Relaxed surfaces of BaRu6O12 (P4/n)

Miller indices refer to the conventional cell with roughly a = 10.0 Å, c = 9.5 Å. A slab's termination, or an adsorbate's site, needn't be the most stable one. Unless it was free, the lattice is the bulk crystal's, which may come from another functional.

A (100) slab with H added as an adsorbate (4 Ba, 1 H, 48 O and 24 Ru atoms), relaxed in RPBE with the first 38 atoms held:
77
Lattice="9.5168 0 0 0 10.0452 0 0 0 25.3982" pbc="T T F"
O 0.8 0.739 7.092
O 7.126 0.769 7.109
O 3.967 0.904 7.147
Ba 6.792 7.639 7.218
Ba 1.126 7.655 7.214
O 8.718 5.683 7.941
O 2.375 5.597 8.043
O 5.541 5.592 8.051
Ru 8.729 1.043 8.223
Ru 2.369 1.091 8.228
Ru 5.554 1.102 8.241
O 2.354 3.045 8.166
O 5.551 3.046 8.159
O 8.717 3.005 8.165
Ru 0.767 4.235 8.24
Ru 3.957 4.24 8.2
Ru 7.139 4.226 8.205
O 8.719 8.989 8.604
O 2.414 9.103 8.685
O 5.52 9.106 8.684
O 0.796 1.024 9.686
O 3.956 0.994 9.665
O 7.145 0.994 9.665
Ru 0.787 9.044 10.006
Ru 3.969 9.007 9.995
Ru 7.138 9.018 10.011
O 0.795 7.087 10.089
O 3.966 7.066 10.107
O 7.135 7.069 10.096
O 0.796 4.498 10.186
O 3.956 4.519 10.155
O 7.145 4.518 10.155
Ru 2.379 5.872 10.188
Ru 5.547 5.856 10.2
Ru 8.729 5.867 10.163
O 2.382 9.111 11.207
O 5.55 9.1 11.205
O 8.722 9.118 11.226
Ba 2.822 2.559 11.579
Ba 8.281 2.586 11.608
O 2.381 5.991 12.118
O 5.554 5.997 12.126
O 8.715 5.98 12.104
O 0.792 0.647 12.925
O 3.987 0.595 12.953
O 7.127 0.594 12.963
Ru 2.381 9.284 13.219
Ru 5.555 9.272 13.209
Ru 8.728 9.283 13.234
Ru 7.134 6.046 13.343
Ru 0.789 6.067 13.324
Ru 3.965 6.072 13.336
O 0.795 8.049 13.302
O 3.962 8.048 13.304
O 7.143 8.037 13.312
O 0.77 4.033 13.634
O 3.961 4.042 13.662
O 7.136 4.016 13.7
O 5.556 5.849 14.589
O 2.371 5.884 14.579
O 8.719 5.855 14.582
Ru 0.769 0.706 14.871
Ru 3.955 0.692 14.896
Ru 7.113 0.693 14.908
O 2.361 1.937 15.001
O 8.693 1.939 15.033
O 5.542 1.922 15.078
Ru 2.366 3.941 15.062
Ru 5.507 3.908 15.054
Ru 8.759 3.922 15.064
O 2.359 9.483 15.234
O 5.541 9.457 15.233
O 8.715 9.477 15.245
O 3.939 4.035 16.118
O 0.804 4.052 16.141
O 7.13 3.969 16.4
H 7.123 4.763 16.964

A (100) slab with H added as an adsorbate (4 Ba, 1 H, 48 O and 24 Ru atoms), relaxed in RPBE with the first 38 atoms held:
77
Lattice="9.5168 0 0 0 10.0452 0 0 0 25.3982" pbc="T T F"
O 0.8 0.739 7.092
O 7.126 0.769 7.109
O 3.967 0.904 7.147
Ba 6.792 7.639 7.218
Ba 1.126 7.655 7.214
O 8.718 5.683 7.941
O 2.375 5.597 8.043
O 5.541 5.592 8.051
Ru 8.729 1.043 8.223
Ru 2.369 1.091 8.228
Ru 5.554 1.102 8.241
O 2.354 3.045 8.166
O 5.551 3.046 8.159
O 8.717 3.005 8.165
Ru 0.767 4.235 8.24
Ru 3.957 4.24 8.2
Ru 7.139 4.226 8.205
O 8.719 8.989 8.604
O 2.414 9.103 8.685
O 5.52 9.106 8.684
O 0.796 1.024 9.686
O 3.956 0.994 9.665
O 7.145 0.994 9.665
Ru 0.787 9.044 10.006
Ru 3.969 9.007 9.995
Ru 7.138 9.018 10.011
O 0.795 7.087 10.089
O 3.966 7.066 10.107
O 7.135 7.069 10.096
O 0.796 4.498 10.186
O 3.956 4.519 10.155
O 7.145 4.518 10.155
Ru 2.379 5.872 10.188
Ru 5.547 5.856 10.2
Ru 8.729 5.867 10.163
O 2.382 9.111 11.207
O 5.55 9.1 11.205
O 8.722 9.118 11.226
Ba 2.858 2.552 11.644
Ba 8.267 2.577 11.628
O 2.356 5.987 12.127
O 5.512 5.997 12.13
O 8.691 5.973 12.103
O 0.837 0.63 12.987
O 4.024 0.58 13.032
O 7.178 0.581 13.024
Ru 2.42 9.274 13.21
Ru 5.597 9.272 13.187
Ru 8.771 9.279 13.21
Ru 0.745 6.085 13.33
Ru 7.088 6.087 13.33
O 0.806 8.044 13.299
O 3.972 8.036 13.302
O 7.156 8.043 13.301
Ru 3.919 6.067 13.356
O 3.86 4.047 13.74
O 0.71 4.061 13.682
O 7.043 4.07 13.707
O 2.322 5.908 14.6
O 5.502 5.901 14.595
O 8.668 5.922 14.578
Ru 0.517 0.783 14.925
Ru 3.689 0.771 14.959
Ru 6.845 0.779 14.953
O 2.123 2.028 15.093
O 5.262 2.017 15.141
O 8.454 2.014 15.089
Ru 2.212 3.995 15.11
Ru 5.478 3.972 15.102
Ru 8.606 3.99 15.117
O 2.153 9.572 15.197
O 5.316 9.564 15.178
O 8.504 9.572 15.185
O 7.028 4.139 16.176
O 0.637 4.154 16.184
O 3.845 4.176 16.405
H 3.854 3.717 17.262

A (100) slab with CH3 added as an adsorbate (4 Ba, 1 C, 3 H, 48 O and 24 Ru atoms), relaxed in RPBE with the first 38 atoms held:
80
Lattice="9.5168 0 0 0 10.0452 0 0 0 25.3982" pbc="T T F"
O 0.8 0.739 7.092
O 7.126 0.769 7.109
O 3.967 0.904 7.147
Ba 6.792 7.639 7.218
Ba 1.126 7.655 7.214
O 8.718 5.683 7.941
O 2.375 5.597 8.043
O 5.541 5.592 8.051
Ru 8.729 1.043 8.223
Ru 2.369 1.091 8.228
Ru 5.554 1.102 8.241
O 2.354 3.045 8.166
O 5.551 3.046 8.159
O 8.717 3.005 8.165
Ru 0.767 4.235 8.24
Ru 3.957 4.24 8.2
Ru 7.139 4.226 8.205
O 8.719 8.989 8.604
O 2.414 9.103 8.685
O 5.52 9.106 8.684
O 0.796 1.024 9.686
O 3.956 0.994 9.665
O 7.145 0.994 9.665
Ru 0.787 9.044 10.006
Ru 3.969 9.007 9.995
Ru 7.138 9.018 10.011
O 0.795 7.087 10.089
O 3.966 7.066 10.107
O 7.135 7.069 10.096
O 0.796 4.498 10.186
O 3.956 4.519 10.155
O 7.145 4.518 10.155
Ru 2.379 5.872 10.188
Ru 5.547 5.856 10.2
Ru 8.729 5.867 10.163
O 2.382 9.111 11.207
O 5.55 9.1 11.205
O 8.722 9.118 11.226
Ba 2.826 2.558 11.581
Ba 8.284 2.586 11.607
O 2.38 5.991 12.119
O 5.552 6 12.126
O 8.716 5.983 12.104
O 0.792 0.648 12.925
O 3.99 0.596 12.954
O 7.128 0.595 12.96
Ru 2.382 9.285 13.221
Ru 5.557 9.272 13.207
Ru 8.729 9.284 13.231
Ru 0.788 6.068 13.324
Ru 3.962 6.072 13.335
Ru 7.133 6.05 13.34
O 3.962 8.048 13.305
O 7.145 8.038 13.311
O 0.796 8.05 13.303
O 0.766 4.033 13.639
O 3.961 4.041 13.667
O 7.136 4.022 13.698
O 5.555 5.849 14.589
O 2.368 5.886 14.583
O 8.716 5.858 14.583
Ru 0.764 0.711 14.872
Ru 3.947 0.697 14.898
Ru 7.106 0.699 14.904
O 2.355 1.944 15
O 8.689 1.945 15.037
O 5.533 1.928 15.083
Ru 2.367 3.948 15.067
Ru 5.509 3.914 15.054
Ru 8.753 3.93 15.063
O 2.355 9.489 15.237
O 5.538 9.462 15.232
O 8.71 9.484 15.244
O 0.804 4.047 16.144
O 3.937 4.034 16.128
O 7.127 4.025 16.362
H 7.111 5.952 17.191
C 7.119 4.898 17.507
H 6.218 4.687 18.101
H 8.021 4.702 18.103

A (100) slab (4 Ba, 48 O and 24 Ru atoms), relaxed in RPBE with the first 38 atoms held:
76
Lattice="9.5168 0 0 0 10.0452 0 0 0 25.3982" pbc="T T F"
O 0.8 0.739 7.092
O 7.126 0.769 7.109
O 3.967 0.904 7.147
Ba 6.792 7.639 7.218
Ba 1.126 7.655 7.214
O 8.718 5.683 7.941
O 2.375 5.597 8.043
O 5.541 5.592 8.051
Ru 8.729 1.043 8.223
Ru 2.369 1.091 8.228
Ru 5.554 1.102 8.241
O 2.354 3.045 8.166
O 5.551 3.046 8.159
O 8.717 3.005 8.165
Ru 0.767 4.235 8.24
Ru 3.957 4.24 8.2
Ru 7.139 4.226 8.205
O 8.719 8.989 8.604
O 2.414 9.103 8.685
O 5.52 9.106 8.684
O 0.796 1.024 9.686
O 3.956 0.994 9.665
O 7.145 0.994 9.665
Ru 0.787 9.044 10.006
Ru 3.969 9.007 9.995
Ru 7.138 9.018 10.011
O 0.795 7.087 10.089
O 3.966 7.066 10.107
O 7.135 7.069 10.096
O 0.796 4.498 10.186
O 3.956 4.519 10.155
O 7.145 4.518 10.155
Ru 2.379 5.872 10.188
Ru 5.547 5.856 10.2
Ru 8.729 5.867 10.163
O 2.382 9.111 11.207
O 5.55 9.1 11.205
O 8.722 9.118 11.226
Ba 2.825 2.575 11.603
Ba 8.292 2.575 11.6
O 2.383 5.993 12.122
O 5.551 5.996 12.126
O 8.723 5.979 12.104
O 0.794 0.646 12.93
O 3.982 0.593 12.957
O 7.124 0.595 12.962
Ru 2.38 9.281 13.221
Ru 5.553 9.273 13.209
Ru 8.727 9.285 13.237
Ru 0.793 6.055 13.329
Ru 3.967 6.061 13.34
Ru 7.138 6.058 13.331
O 0.793 8.049 13.303
O 3.963 8.047 13.304
O 7.144 8.045 13.308
O 0.797 4.026 13.639
O 3.949 4.035 13.671
O 7.151 4.032 13.668
O 2.374 5.874 14.583
O 5.557 5.859 14.578
O 8.726 5.869 14.576
Ru 0.791 0.71 14.877
Ru 3.968 0.695 14.9
Ru 7.13 0.696 14.906
O 2.379 1.94 15.018
O 8.719 1.942 15.015
O 5.55 1.921 15.073
Ru 2.377 3.939 15.091
Ru 5.553 3.919 15.08
Ru 8.723 3.936 15.089
O 2.371 9.483 15.235
O 5.55 9.461 15.229
O 8.731 9.484 15.245
O 3.968 4.042 16.146
O 7.135 4.041 16.15
O 0.79 4.053 16.153
